Relaxed structures from a DFT study of these cases:
- N on O's site near the interface of amorphous Al2O3 on amorphous InGaZnO4
- N on O's site with added H near the interface of amorphous Al2O3 on amorphous InGaZnO4

They can include metastable forms and reference structures, such as a clean host or a free molecule. Learned potentials proposed many of the starting structures, and made any amorphous part.

A periodic cell (Al52Ga20HIn20NO157Zn20, charge +2), relaxed in r2SCAN:
271
Lattice="11 0 0 0 11 0 0 0 25.6374" pbc="T T T"
O 7.575 9.485 0.233
O 0.277 9.919 0.247
Ga 8.303 3.756 0.29
In 2.586 3.962 0.504
Zn 6.946 0.252 0.704
Zn 3.547 0.548 0.695
O 5.707 7.194 0.671
Ga 5.7 5.309 1.074
O 8.979 5.333 1.073
In 3.587 7.527 1.105
O 1.398 7.727 1.147
In 9.411 9.096 1.058
O 5.845 3.247 1.17
In 10.959 6.15 1.163
O 3.848 5.392 1.355
O 9.098 2.701 1.613
Zn 0.01 2.903 1.637
O 0.408 0.977 1.744
O 3.08 2.208 1.664
O 3.334 9.846 1.656
Zn 1.456 9.648 1.847
O 0.933 4.493 2.185
O 5.832 0.315 2.385
O 9.623 7.553 2.549
O 8.777 10.631 2.455
Ga 5.786 2.148 2.571
O 6.402 5.582 2.875
Zn 8.439 5.829 2.915
Ga 10.352 0.326 3.08
O 4.299 7.723 3.119
Ga 2.84 2.048 3.461
Zn 8.856 2.912 3.507
O 0.372 9.743 3.495
In 4.258 9.909 3.548
O 1.036 6.744 3.722
O 7.144 2.169 3.831
O 4.59 2.74 3.885
Zn 4.955 4.745 3.935
Ga 1.322 4.906 3.976
Ga 10.708 7.995 3.989
In 7.368 10.954 4.12
O 9.367 4.6 4.231
O 2.918 0.419 4.28
Zn 2.855 7.154 4.275
In 6.039 7.357 4.315
O 1.623 3.046 4.365
O 10.094 1.5 4.476
O 6.024 9.42 4.495
O 3.193 5.228 4.584
Zn 1.558 10.187 5.022
O 7.925 6.948 5.056
O 2.93 8.852 5.162
Ga 5.741 2.479 5.467
O 6.157 4.31 5.546
O 8.753 10.095 5.484
Zn 0.132 2.977 5.651
O 10.672 8.169 5.8
O 6.608 0.951 5.923
O 0.84 4.952 5.921
In 8.345 5.044 5.954
O 5.039 6.863 6.148
In 2.781 4.114 6.396
In 9.761 0.59 6.466
O 4.146 2.41 6.549
In 8.675 8.288 6.616
O 0.807 10.794 6.714
Zn 0.324 6.585 6.782
Zn 2.755 0.963 6.933
O 9.719 2.688 7.008
In 3.813 8.284 6.982
O 1.503 2.562 7.162
O 4.2 10.428 7.233
Zn 5.686 5.394 7.284
O 9.425 6.344 7.406
In 6.381 10.866 7.634
O 1.737 7.719 7.696
O 7.448 4.475 7.767
O 7.061 8.882 7.843
Ga 0.787 9.321 7.861
O 8.439 0.46 8.133
O 4.02 4.553 8.077
In 8.092 2.585 8.495
Ga 4.386 2.712 8.49
O 6.072 1.919 8.57
O 10.105 9.092 8.636
In 0.232 3.11 8.76
O 3.3 1.21 9.023
Zn 8.545 5.552 9.01
O 5.894 6.138 9.149
O 4.199 8.419 9.075
Ga 3.899 10.334 9.098
O 1.96 9.893 9.262
O 10.861 1.214 9.573
O 9.431 3.863 9.631
In 6.284 8.158 9.633
Zn 2.203 7.87 9.843
O 5.636 10.499 9.911
Zn 1.599 0.653 9.985
O 1.706 3.858 10.007
In 9.311 10.957 9.999
Ga 4.583 5.246 10.102
Ga 9.953 7.928 10.132
O 8.275 7.09 10.203
O 4.551 3.358 10.348
O 0.451 6.964 10.425
Zn 6.027 1.507 10.517
O 8.009 1.563 10.566
O 3.155 6.33 10.665
Ga 2.897 2.975 11.205
O 9.685 9.385 11.306
H 3.261 9.88 11.429
In 1.215 5.316 11.566
O 2.181 1.345 11.668
In 9.202 2.853 11.69
N 2.932 8.947 11.676
O 5.476 5.902 11.793
Zn 7.516 6.24 11.908
Ga 4.201 7.458 11.871
O 5.837 8.509 11.945
O 5.21 1.247 12.238
O 10.986 3.644 12.239
Zn 5.552 10.4 12.205
O 8.156 4.533 12.39
O 2.877 4.229 12.519
O 10.076 1.087 12.745
Ga 0.907 1.281 13.003
Ga 9.703 8.909 13.096
O 8.237 7.704 13.175
Ga 2.044 9.159 13.299
Zn 4.361 5.083 13.382
O 3.582 7.004 13.513
O 0.435 8.219 13.462
O 0.569 5.598 13.604
Ga 5.868 2.112 13.694
O 7.721 2.207 13.792
Ga 6.658 8.366 13.818
O 1.445 10.779 13.935
O 5.835 3.936 13.952
Al 0.075 3.982 14.052
Al 7.775 4.069 14.051
O 6.348 10.159 14.055
O 1.038 2.521 14.302
O 9.459 9.922 14.58
Al 0.584 6.919 14.684
In 9.278 1.065 14.775
O 9.45 3.773 14.823
O 7.482 5.565 15.047
O 3.008 9.11 14.955
O 5.727 7.573 15.25
Al 3.66 7.442 15.322
O 5.312 1.448 15.357
O 4.142 5.642 15.479
Al 6.198 10.928 15.65
O 1.979 6.724 15.687
O 10.176 7.199 15.673
Al 1.954 10.394 15.664
O 3.071 3.369 15.85
Al 5.853 5.636 15.853
Al 9.811 8.965 16.048
Al 1.415 2.488 16.065
O 0.665 4.247 16.067
Al 2.454 5.014 16.101
Al 8.603 6.477 16.124
O 7.83 0.291 16.223
O 2.263 0.969 16.295
O 8.162 8.256 16.346
O 10.552 1.85 16.431
Al 4.59 2.731 16.43
O 0.452 9.639 16.366
Al 9.844 3.549 16.656
O 5.789 4.04 16.776
O 5.508 9.746 16.761
Al 6.498 8.215 16.935
O 8.111 2.757 17.245
O 8.935 5.099 17.214
O 3.952 7.661 17.285
O 6.69 6.375 17.361
O 2.72 10.112 17.629
Al 7.308 4.248 17.65
Al 7.911 1.109 17.787
O 4.3 1.896 17.934
O 2.503 5.201 17.868
Al 4.198 9.3 17.86
Al 2.633 1.026 18.14
O 1.544 2.554 18.056
Al 0.97 9.556 18.076
Al 2.741 6.863 18.342
O 10.335 3.487 18.5
O 1.367 7.92 18.558
O 10.186 9.074 18.576
O 6.49 0.504 18.655
Al 10.9 1.764 18.657
Al 1.163 4.271 18.658
O 6.732 8.486 18.712
O 0.895 0.181 18.828
O 9.343 0.783 18.759
O 0.123 5.718 18.937
Al 7.202 6.771 19.149
Al 9.453 5.011 19.228
O 7.474 4.71 19.346
O 8.945 6.811 19.325
Al 10.693 7.421 19.269
Al 5.118 1.488 19.48
O 4.548 9.331 19.639
Al 9.48 10.279 19.674
Al 6.384 9.95 19.807
O 3.335 0.856 19.885
O 3.465 6.728 19.952
O 5.951 6.371 20.347
O 1.889 4.216 20.353
O 0.456 1.896 20.453
O 5.981 2.784 20.46
O 7.995 10.159 20.528
Al 0.99 0.18 20.724
Al 6.151 4.606 20.796
Al 4.848 7.747 20.755
O 5.566 0.334 20.89
O 2.076 9.737 20.858
O 9.762 4.686 20.961
O 0.112 7.455 21.007
Al 3.765 10.458 20.964
Al 2.958 5.455 21.055
O 10.46 10.345 21.092
Al 1.309 2.975 21.491
O 6.203 8.762 21.465
O 4.381 4.565 21.646
Al 6.592 1.643 21.828
Al 0.05 5.745 21.834
Al 1.68 8.174 21.791
O 3.618 8.227 22.024
O 1.819 6.277 22.137
Al 7.59 9.602 22.157
O 8.258 2.326 22.256
O 7.182 4.846 22.307
Al 8.851 4.164 22.4
O 1.009 0.459 22.541
O 2.703 2.441 22.511
O 0.461 3.978 22.642
O 3.873 10.918 22.776
Al 4.146 3.363 22.929
Al 10.613 10.236 22.884
O 6.992 0.096 23.024
O 9.068 9.07 23.003
O 5.609 2.384 23.141
O 9.792 5.935 23.105
Al 2.477 0.842 23.322
O 0.772 8.847 23.283
O 5.026 6.433 23.621
Al 6.584 5.761 23.712
Al 4.155 7.909 23.654
Al 9.285 7.458 23.78
Al 5.354 10.83 23.765
Al 8.697 1.701 23.876
O 10.003 0.526 24.193
O 9.319 3.531 24.198
O 7.584 7.166 24.203
Al 0.106 3.938 24.335
O 5.37 9.123 24.262
O 4.065 3.482 24.697
O 2.841 8.059 24.789
O 2.152 0.529 24.983
Al 5.715 2.644 25.029
Al 1.054 8.4 25.026
O 6.706 4.614 25.098
O 7.509 1.956 25.196
O 1.006 5.155 25.215
O 10.274 7.666 25.245
Al 6.566 8.223 25.213
O 5.202 0.811 25.256
O 0.591 2.581 25.348
Al 0.444 0.75 25.507

A periodic cell (Al52Ga20HIn20NO157Zn20, charge +2), relaxed in r2SCAN:
271
Lattice="11 0 0 0 11 0 0 0 25.6374" pbc="T T T"
O 7.574 9.477 0.233
Ga 8.283 3.75 0.294
O 0.278 9.915 0.253
In 2.571 3.952 0.489
Zn 6.927 0.241 0.681
Zn 3.535 0.54 0.665
O 5.695 7.186 0.672
Ga 5.685 5.295 1.077
O 8.955 5.323 1.099
In 3.558 7.503 1.099
O 1.38 7.718 1.146
In 9.411 9.091 1.066
O 5.855 3.222 1.18
In 10.942 6.145 1.159
O 3.834 5.375 1.338
O 3.071 2.205 1.63
O 9.083 2.713 1.63
O 3.341 9.807 1.576
O 0.386 0.971 1.749
Zn 0.001 2.895 1.651
Zn 1.465 9.639 1.864
O 0.908 4.496 2.198
O 5.829 0.289 2.362
O 9.656 7.537 2.543
O 8.794 10.601 2.483
Ga 5.796 2.119 2.584
O 6.375 5.551 2.871
Zn 8.438 5.821 2.961
Ga 10.373 0.289 3.111
O 4.251 7.704 3.116
Ga 2.828 2.03 3.426
Zn 8.843 2.856 3.532
O 0.419 9.734 3.539
In 4.269 9.89 3.466
O 1.077 6.746 3.77
O 7.14 2.089 3.869
O 4.58 2.687 3.892
Zn 4.944 4.696 3.953
Ga 1.333 4.896 3.988
Ga 10.737 7.991 3.988
O 2.89 0.355 4.111
In 7.357 10.912 4.147
O 9.336 4.544 4.252
In 6.01 7.321 4.27
O 1.635 3.024 4.361
Zn 2.877 7.155 4.382
O 10.096 1.46 4.508
O 6.004 9.383 4.469
O 3.193 5.207 4.607
O 7.906 6.887 4.979
Zn 1.622 10.252 5.095
O 2.988 8.894 5.208
Ga 5.702 2.41 5.5
O 6.136 4.242 5.526
O 8.753 10.053 5.472
Zn 0.113 2.916 5.644
O 10.6 8.096 5.793
O 0.811 4.89 5.923
In 8.261 4.988 5.945
O 6.515 0.849 5.973
O 5.06 6.882 6.132
In 2.76 4.024 6.388
In 9.752 0.507 6.509
O 4.143 2.341 6.617
In 8.609 8.234 6.567
Zn 0.217 6.514 6.732
O 0.789 10.721 6.787
In 3.946 8.394 6.982
O 9.713 2.593 7.053
O 1.456 2.491 7.156
Zn 2.74 0.952 7.348
Zn 5.637 5.421 7.308
O 9.313 6.296 7.411
O 1.723 7.663 7.624
O 7.389 4.36 7.742
O 4.046 10.431 7.687
In 6.246 10.828 7.743
O 6.986 8.825 7.784
O 3.994 4.592 8.016
Ga 0.828 9.284 7.971
O 8.416 0.389 8.182
In 8.061 2.511 8.516
Ga 4.465 2.817 8.515
O 6.049 1.844 8.664
O 10.123 9.06 8.683
In 0.181 3.051 8.753
Zn 8.388 5.506 9.035
O 4.258 8.102 9.063
O 3.166 1.649 9.263
O 6.115 6.056 9.252
Zn 2.259 7.178 9.411
O 1.916 9.825 9.411
O 9.356 3.801 9.652
In 6.429 8.117 9.668
Ga 3.82 9.819 9.687
O 10.928 1.219 9.754
O 1.58 4.035 9.925
O 5.706 10.319 9.932
In 9.366 10.919 10.023
Zn 1.677 0.572 10.153
Ga 10.033 7.912 10.18
Ga 4.845 5.28 10.328
O 8.364 7.077 10.268
O 4.675 3.457 10.38
O 0.507 6.883 10.381
Zn 6.072 1.216 10.539
O 7.999 1.461 10.649
O 3.275 6.292 10.735
Ga 2.862 3.041 10.855
O 9.773 9.372 11.348
In 1.154 5.305 11.63
In 9.204 2.818 11.696
N 3.518 9.377 11.664
O 2.344 1.468 11.755
Ga 4.264 7.471 11.915
O 5.485 5.907 12.025
Zn 7.601 6.31 12.02
O 6.031 8.378 12
H 4.074 1.341 12.232
O 5.066 1.217 12.31
O 10.956 3.66 12.293
O 2.864 4.191 12.383
O 8.166 4.54 12.387
Zn 5.116 10.159 12.461
O 10.15 1.079 12.775
Ga 0.983 1.317 13.008
Ga 9.86 8.981 13.153
Ga 2.341 9.143 13.203
O 8.4 7.733 13.279
Zn 4.31 4.888 13.383
O 0.601 8.294 13.4
O 3.302 7.352 13.452
O 7.759 2.163 13.724
O 0.599 5.619 13.66
Ga 5.93 2.076 13.767
Ga 6.795 8.408 13.841
O 1.578 10.773 13.83
O 5.872 3.872 13.978
Al 7.773 4.062 14.037
O 6.315 10.194 14.045
Al 0.074 4.002 14.105
O 1.044 2.537 14.33
Al 0.673 7.02 14.645
O 9.522 9.94 14.663
In 9.332 1.068 14.783
O 9.433 3.763 14.837
O 7.492 5.583 15.013
O 3.175 9.258 15.018
O 5.757 7.603 15.216
O 4.144 5.699 15.289
Al 3.683 7.531 15.285
O 5.297 1.435 15.382
O 10.256 7.255 15.649
Al 1.992 10.453 15.566
O 2.02 6.8 15.712
Al 6.205 10.925 15.673
O 3.089 3.417 15.822
Al 5.843 5.683 15.796
Al 8.683 6.496 16.02
Al 1.429 2.521 16.085
O 0.674 4.277 16.059
Al 2.467 5.067 16.066
O 7.83 0.347 16.209
Al 9.871 8.987 16.167
O 2.278 0.995 16.287
O 8.188 8.235 16.329
O 0.555 9.662 16.324
Al 4.593 2.769 16.431
O 10.557 1.878 16.463
Al 9.817 3.568 16.672
O 5.764 4.093 16.738
O 5.562 9.738 16.779
Al 6.529 8.197 16.937
O 8.085 2.823 17.247
O 8.946 5.154 17.178
O 3.982 7.672 17.273
O 6.649 6.368 17.362
Al 7.286 4.347 17.612
O 2.787 10.177 17.703
Al 7.9 1.165 17.777
O 2.526 5.225 17.838
O 4.308 1.946 17.936
Al 4.234 9.31 17.855
O 1.558 2.581 18.044
Al 1.054 9.599 18.03
Al 2.659 1.049 18.137
Al 2.756 6.888 18.322
O 10.169 9.098 18.418
O 10.337 3.518 18.491
O 1.383 7.959 18.541
O 6.489 0.532 18.639
Al 10.9 1.786 18.628
Al 1.174 4.301 18.633
O 9.336 0.811 18.736
O 6.757 8.492 18.709
O 0.886 0.199 18.806
O 0.134 5.748 18.893
Al 9.462 5.045 19.209
Al 7.212 6.778 19.15
Al 10.708 7.448 19.222
O 7.484 4.756 19.326
O 8.962 6.847 19.317
Al 5.13 1.521 19.477
O 4.573 9.345 19.639
Al 9.49 10.285 19.609
Al 6.397 9.967 19.793
O 3.345 0.9 19.889
O 3.468 6.745 19.937
O 1.882 4.239 20.336
O 0.455 1.909 20.43
O 5.957 6.391 20.355
O 5.999 2.811 20.453
O 8.016 10.166 20.497
Al 0.993 0.19 20.694
Al 6.157 4.627 20.794
Al 4.855 7.767 20.752
O 2.098 9.758 20.842
O 5.582 0.358 20.879
O 9.768 4.712 20.939
Al 3.779 10.49 20.944
Al 2.958 5.473 21.041
O 0.128 7.48 20.965
O 10.478 10.313 21.032
Al 1.299 2.991 21.472
O 6.213 8.784 21.461
O 4.378 4.577 21.639
Al 6.602 1.665 21.823
Al 0.048 5.771 21.812
Al 1.69 8.192 21.775
O 3.62 8.219 22.022
O 1.81 6.288 22.122
Al 7.603 9.622 22.133
O 8.27 2.34 22.248
O 7.191 4.856 22.304
Al 8.868 4.183 22.39
O 0.997 0.465 22.508
O 2.691 2.455 22.499
O 0.437 3.978 22.632
Al 10.614 10.236 22.848
O 3.873 10.931 22.758
Al 4.142 3.369 22.921
O 6.997 0.106 23.012
O 9.072 9.078 22.98
O 5.613 2.401 23.13
O 9.786 5.956 23.079
Al 2.464 0.847 23.297
O 0.773 8.855 23.268
O 5.026 6.43 23.627
Al 6.585 5.758 23.714
Al 4.147 7.903 23.655
Al 5.354 10.826 23.746
Al 9.276 7.47 23.77
Al 8.701 1.708 23.868
O 10.004 0.525 24.174
O 9.31 3.546 24.201
O 7.581 7.165 24.205
Al 0.099 3.928 24.331
O 5.361 9.121 24.259
O 4.06 3.479 24.688
O 2.822 8.033 24.776
O 2.135 0.532 24.956
Al 5.71 2.642 25.025
Al 1.044 8.4 25.02
O 6.691 4.606 25.1
O 5.199 0.809 25.234
O 7.511 1.954 25.19
O 0.992 5.147 25.213
O 10.265 7.667 25.234
Al 6.556 8.219 25.215
O 0.571 2.575 25.354
Al 0.434 0.742 25.507

A periodic cell (Al52Ga20HIn20NO157Zn20, charge +2), relaxed in r2SCAN:
271
Lattice="11 0 0 0 11 0 0 0 25.6374" pbc="T T T"
O 7.574 9.482 0.232
O 0.28 9.916 0.244
Ga 8.296 3.748 0.295
In 2.58 3.952 0.504
Zn 6.939 0.247 0.698
Zn 3.548 0.546 0.691
O 5.712 7.183 0.667
In 9.413 9.096 1.05
Ga 5.695 5.297 1.077
O 8.98 5.315 1.093
In 3.586 7.517 1.085
O 1.4 7.723 1.143
O 5.847 3.233 1.175
In 10.963 6.144 1.169
O 3.843 5.387 1.339
O 9.097 2.695 1.619
Zn 0.008 2.891 1.643
O 3.344 9.83 1.626
O 0.405 0.968 1.745
O 3.084 2.202 1.663
Zn 1.467 9.647 1.843
O 0.937 4.475 2.184
O 5.832 0.299 2.381
O 9.635 7.543 2.526
O 8.788 10.616 2.462
Ga 5.792 2.134 2.578
O 6.401 5.552 2.872
Zn 8.452 5.814 2.943
Ga 10.365 0.306 3.092
O 4.309 7.707 3.092
Ga 2.842 2.032 3.459
Zn 8.863 2.88 3.519
O 0.393 9.731 3.496
In 4.269 9.894 3.516
O 1.038 6.717 3.708
O 7.153 2.135 3.835
O 4.595 2.713 3.897
Zn 4.97 4.718 3.961
Ga 1.33 4.878 3.978
Ga 10.721 7.983 3.961
In 7.372 10.934 4.125
O 2.919 0.39 4.241
O 9.379 4.562 4.244
Zn 2.863 7.126 4.238
In 6.054 7.332 4.269
O 1.627 3.021 4.372
O 10.107 1.477 4.49
O 6.025 9.395 4.489
O 3.2 5.206 4.582
O 7.944 6.902 4.995
Zn 1.58 10.174 5.036
O 2.945 8.83 5.112
Ga 5.73 2.448 5.487
O 8.759 10.086 5.484
O 6.171 4.271 5.551
Zn 0.134 2.965 5.666
O 10.644 8.144 5.762
O 6.597 0.919 5.931
O 0.85 4.931 5.918
In 8.327 5.005 5.954
O 5.078 6.823 6.109
In 2.794 4.097 6.408
In 9.78 0.563 6.485
O 4.155 2.39 6.582
In 8.66 8.255 6.574
Zn 0.284 6.568 6.72
O 0.839 10.769 6.739
In 3.905 8.303 6.891
Zn 2.753 0.965 6.981
O 9.719 2.664 7.022
O 1.504 2.559 7.182
O 4.165 10.414 7.216
Zn 5.687 5.384 7.314
O 9.405 6.319 7.391
O 1.74 7.717 7.59
In 6.389 10.827 7.636
O 7.443 4.444 7.778
O 7.042 8.814 7.79
Ga 0.833 9.335 7.931
O 8.447 0.422 8.138
O 4.027 4.548 8.076
In 8.086 2.552 8.515
Ga 4.412 2.705 8.539
O 6.081 1.885 8.631
O 10.137 9.072 8.642
In 0.225 3.094 8.781
O 3.325 1.176 9.045
Zn 8.524 5.537 9.017
O 4.172 8.341 9.013
Ga 3.888 10.269 9.088
O 5.939 6.127 9.191
O 1.984 9.823 9.371
O 10.904 1.163 9.523
Zn 2.263 7.481 9.479
In 6.296 8.172 9.646
O 9.415 3.833 9.651
O 5.677 10.398 9.758
Zn 1.639 0.649 10.011
O 1.688 3.87 10.033
In 9.357 10.921 9.992
Ga 10.002 7.901 10.13
Ga 4.666 5.244 10.193
O 8.323 7.078 10.215
O 4.531 3.383 10.369
O 0.5 6.906 10.352
Zn 6.096 1.247 10.542
O 8.047 1.498 10.576
O 3.205 6.355 10.705
H 2.762 9.536 11.101
Ga 2.901 2.995 11.23
O 9.774 9.363 11.305
In 1.196 5.311 11.594
O 2.168 1.377 11.693
In 9.165 2.831 11.72
O 5.492 5.88 11.861
Zn 7.533 6.286 11.934
Ga 4.213 7.502 11.891
O 5.898 8.459 11.911
N 3.304 9.267 11.92
O 5.184 1.221 12.213
O 10.939 3.662 12.263
O 8.164 4.562 12.399
Zn 4.916 10.331 12.421
O 2.859 4.252 12.547
O 10.088 1.083 12.758
Ga 0.912 1.286 13.033
Ga 9.743 8.928 13.099
O 8.269 7.741 13.205
Zn 4.354 5.099 13.414
O 0.506 8.253 13.433
Ga 2.115 9.219 13.351
O 3.572 7.031 13.523
Ga 5.87 2.091 13.644
O 0.534 5.619 13.606
O 7.729 2.212 13.742
Ga 6.649 8.42 13.748
O 5.835 3.918 13.939
O 6.18 10.171 14.037
O 1.44 10.804 13.996
Al 0.056 4.001 14.079
Al 7.754 4.076 14.051
O 1.032 2.545 14.311
O 9.468 9.936 14.583
Al 0.611 6.953 14.663
In 9.274 1.079 14.774
O 9.428 3.768 14.835
O 7.481 5.576 15.044
O 3.037 9.14 15.011
O 5.748 7.599 15.239
O 5.298 1.474 15.332
Al 3.681 7.46 15.331
O 4.153 5.657 15.482
O 10.191 7.222 15.637
Al 6.152 10.941 15.635
O 1.99 6.74 15.68
Al 1.96 10.411 15.715
O 3.067 3.392 15.851
Al 5.862 5.676 15.863
Al 9.821 8.976 16.044
Al 1.414 2.509 16.073
O 0.655 4.267 16.062
Al 2.454 5.034 16.104
Al 8.622 6.492 16.098
O 7.796 0.311 16.192
O 2.269 0.996 16.315
O 10.551 1.862 16.438
Al 4.593 2.754 16.417
O 8.188 8.262 16.373
O 0.452 9.647 16.39
Al 9.832 3.559 16.664
O 5.794 4.061 16.764
O 5.506 9.762 16.775
Al 6.513 8.239 16.929
O 8.107 2.77 17.242
O 8.934 5.12 17.207
O 3.951 7.668 17.293
O 6.682 6.397 17.368
Al 7.308 4.266 17.644
O 2.716 10.126 17.638
Al 7.901 1.115 17.768
O 4.307 1.923 17.93
O 2.493 5.216 17.87
Al 4.195 9.308 17.864
Al 2.637 1.055 18.149
O 1.539 2.575 18.063
Al 0.967 9.565 18.102
Al 2.743 6.873 18.351
O 10.325 3.5 18.503
O 1.369 7.928 18.573
O 10.191 9.083 18.602
O 6.49 0.516 18.653
O 9.335 0.786 18.742
Al 10.893 1.775 18.655
Al 1.157 4.286 18.668
O 6.736 8.505 18.713
O 0.894 0.198 18.835
O 0.116 5.729 18.946
Al 7.2 6.789 19.147
Al 9.446 5.023 19.236
O 7.476 4.719 19.343
O 8.942 6.821 19.341
Al 10.689 7.43 19.283
Al 5.124 1.505 19.476
O 4.545 9.341 19.642
Al 9.473 10.294 19.679
Al 6.382 9.964 19.807
O 3.341 0.874 19.882
O 3.468 6.732 19.956
O 5.954 6.381 20.348
O 1.887 4.227 20.359
O 0.448 1.91 20.456
O 5.986 2.795 20.461
O 7.99 10.177 20.533
Al 0.98 0.194 20.729
Al 6.155 4.615 20.795
Al 4.849 7.756 20.756
O 5.566 0.346 20.889
O 2.072 9.752 20.858
O 9.763 4.689 20.965
O 0.112 7.46 21.019
Al 3.764 10.473 20.96
Al 2.96 5.462 21.061
O 10.452 10.361 21.098
Al 1.307 2.982 21.495
O 6.202 8.771 21.467
O 4.383 4.57 21.648
Al 6.593 1.65 21.827
Al 0.053 5.748 21.84
Al 1.681 8.185 21.795
O 3.616 8.234 22.021
O 1.82 6.284 22.143
Al 7.589 9.608 22.158
O 8.26 2.329 22.257
O 7.183 4.849 22.309
Al 8.852 4.167 22.404
O 1.006 0.471 22.544
O 2.704 2.446 22.509
O 0.46 3.982 22.648
O 3.872 10.924 22.774
Al 4.148 3.365 22.929
Al 10.61 10.242 22.887
O 6.991 0.1 23.027
O 9.066 9.072 23.003
O 5.612 2.389 23.141
O 9.789 5.934 23.107
Al 2.477 0.848 23.322
O 0.772 8.856 23.283
O 5.026 6.435 23.618
Al 4.155 7.91 23.649
Al 6.582 5.759 23.715
Al 9.283 7.458 23.778
Al 5.353 10.829 23.762
Al 8.695 1.701 23.877
O 10 0.525 24.197
O 9.316 3.531 24.203
O 7.584 7.163 24.204
Al 0.102 3.936 24.341
O 5.368 9.121 24.263
O 4.063 3.478 24.697
O 2.835 8.051 24.777
O 2.151 0.532 24.982
Al 5.713 2.642 25.03
Al 1.051 8.396 25.023
O 6.702 4.607 25.1
O 7.509 1.953 25.199
O 1.003 5.153 25.218
O 10.275 7.662 25.241
Al 6.565 8.22 25.213
O 5.202 0.809 25.252
O 0.588 2.578 25.351
Al 0.444 0.747 25.509
